Relaxed crystal structures

Cu2ZnTiTe4 (P-42m), relaxed in HSE06:
{"group": "P-42m", "cell": {"a": 6.044, "c": 6.179}, "sites": [["Ti", "1a", 0, 0, 0], ["Cu", "2e", 0.5, 0, 0], ["Zn", "1c", 0, 0, 0.5], ["Te", "4n", 0.2518, 0.2518, 0.2434]]}

ZnSb2 (P21/c), relaxed in HSE06:
{"group": "P2_1/c", "cell": {"a": 10.183, "b": 8.532, "c": 8.884, "beta": 102.6}, "sites": [["Zn", "4e", 0.0884, 0.7509, 0.3967], ["Zn", "4e", 0.3858, 0.0984, 0.2218], ["Sb", "4e", 0.0526, 0.254, 0.3885], ["Sb", "4e", 0.2433, 0.4949, 0.4436], ["Sb", "4e", 0.2401, 0.0091, 0.4266], ["Sb", "4e", 0.3946, 0.4155, 0.2227]]}

ZnSb2 (P41212), relaxed in HSE06:
{"group": "P4_12_12", "cell": {"a": 5.961, "c": 21.277}, "sites": [["Zn", "8b", 0.1516, 0.6489, 0.0525], ["Sb", "8b", 0.0167, 0.9831, 0.126], ["Sb", "8b", 0.8363, 0.3271, 0.0498]]}

ZnBi2 (P41212), relaxed in HSE06:
{"group": "P4_12_12", "cell": {"a": 6.199, "c": 22.132}, "sites": [["Zn", "8b", 0.1427, 0.6506, 0.0527], ["Bi", "8b", 0.0248, 0.9839, 0.1267], ["Bi", "8b", 0.8373, 0.3292, 0.047]]}

ZnAu2SiTe4 (I-4), relaxed in HSE06:
{"group": "I-4", "cell": {"a": 6.222, "c": 12.101}, "sites": [["Au", "2a", 0, 0, 0], ["Au", "2c", 0, 0.5, 0.25], ["Zn", "2d", 0, 0.5, 0.75], ["Si", "2b", 0, 0, 0.5], ["Te", "8g", 0.2686, 0.2599, 0.122]]}

AgZnAuSiTe4 (I-4), relaxed in HSE06:
{"group": "I-4", "cell": {"a": 6.311, "c": 11.931}, "sites": [["Ag", "2a", 0, 0, 0], ["Au", "2c", 0, 0.5, 0.25], ["Zn", "2d", 0, 0.5, 0.75], ["Si", "2b", 0, 0, 0.5], ["Te", "8g", 0.2732, 0.2636, 0.1232]]}

CuZnAuSiTe4 (I-4), relaxed in HSE06:
{"group": "I-4", "cell": {"a": 6.101, "c": 12.103}, "sites": [["Cu", "2a", 0, 0, 0], ["Au", "2c", 0, 0.5, 0.25], ["Zn", "2d", 0, 0.5, 0.75], ["Si", "2b", 0, 0, 0.5], ["Te", "8g", 0.2605, 0.2513, 0.1183]]}

CuZn2Au3Si2Te8 (P-4), relaxed in r2SCAN:
{"group": "P-4", "cell": {"a": 6.142, "c": 12.119}, "sites": [["Cu", "1a", 0, 0, 0], ["Au", "1d", 0.5, 0.5, 0.5], ["Si", "1b", 0, 0, 0.5], ["Si", "1c", 0.5, 0.5, 0], ["Au", "2g", 0, 0.5, 0.2421], ["Zn", "2g", 0, 0.5, 0.7505], ["Te", "4h", 0.2611, 0.2463, 0.1171], ["Te", "4h", 0.7647, 0.7592, 0.6243]]}

CuZn2Au3Si2Te8 (P-4), relaxed in HSE06:
{"group": "P-4", "cell": {"a": 6.164, "c": 12.103}, "sites": [["Cu", "1a", 0, 0, 0], ["Au", "1d", 0.5, 0.5, 0.5], ["Si", "1b", 0, 0, 0.5], ["Si", "1c", 0.5, 0.5, 0], ["Au", "2g", 0, 0.5, 0.2433], ["Zn", "2g", 0, 0.5, 0.7505], ["Te", "4h", 0.2637, 0.2507, 0.1171], ["Te", "4h", 0.7661, 0.761, 0.6233]]}

CuZn2Au3Si2Te8 (P2), relaxed in HSE06:
{"group": "P2", "cell": {"a": 6.748, "b": 13.527, "c": 6.94, "beta": 90.41}, "sites": [["Si", "1a", 0, 0, 0], ["Zn", "1a", 0, 0.2506, 0], ["Si", "1a", 0, 0.5016, 0], ["Zn", "1a", 0, 0.7495, 0], ["Au", "1c", 0.5, 0.1189, 0], ["Cu", "1c", 0.5, 0.6104, 0], ["Au", "1b", 0, 0.3845, 0.5], ["Au", "1b", 0, 0.8845, 0.5], ["Te", "2e", 0.1923, 0.1158, 0.2194], ["Te", "2e", 0.2184, 0.3855, 0.8077], ["Te", "2e", 0.205, 0.6158, 0.2093], ["Te", "2e", 0.2189, 0.8845, 0.8077]]}
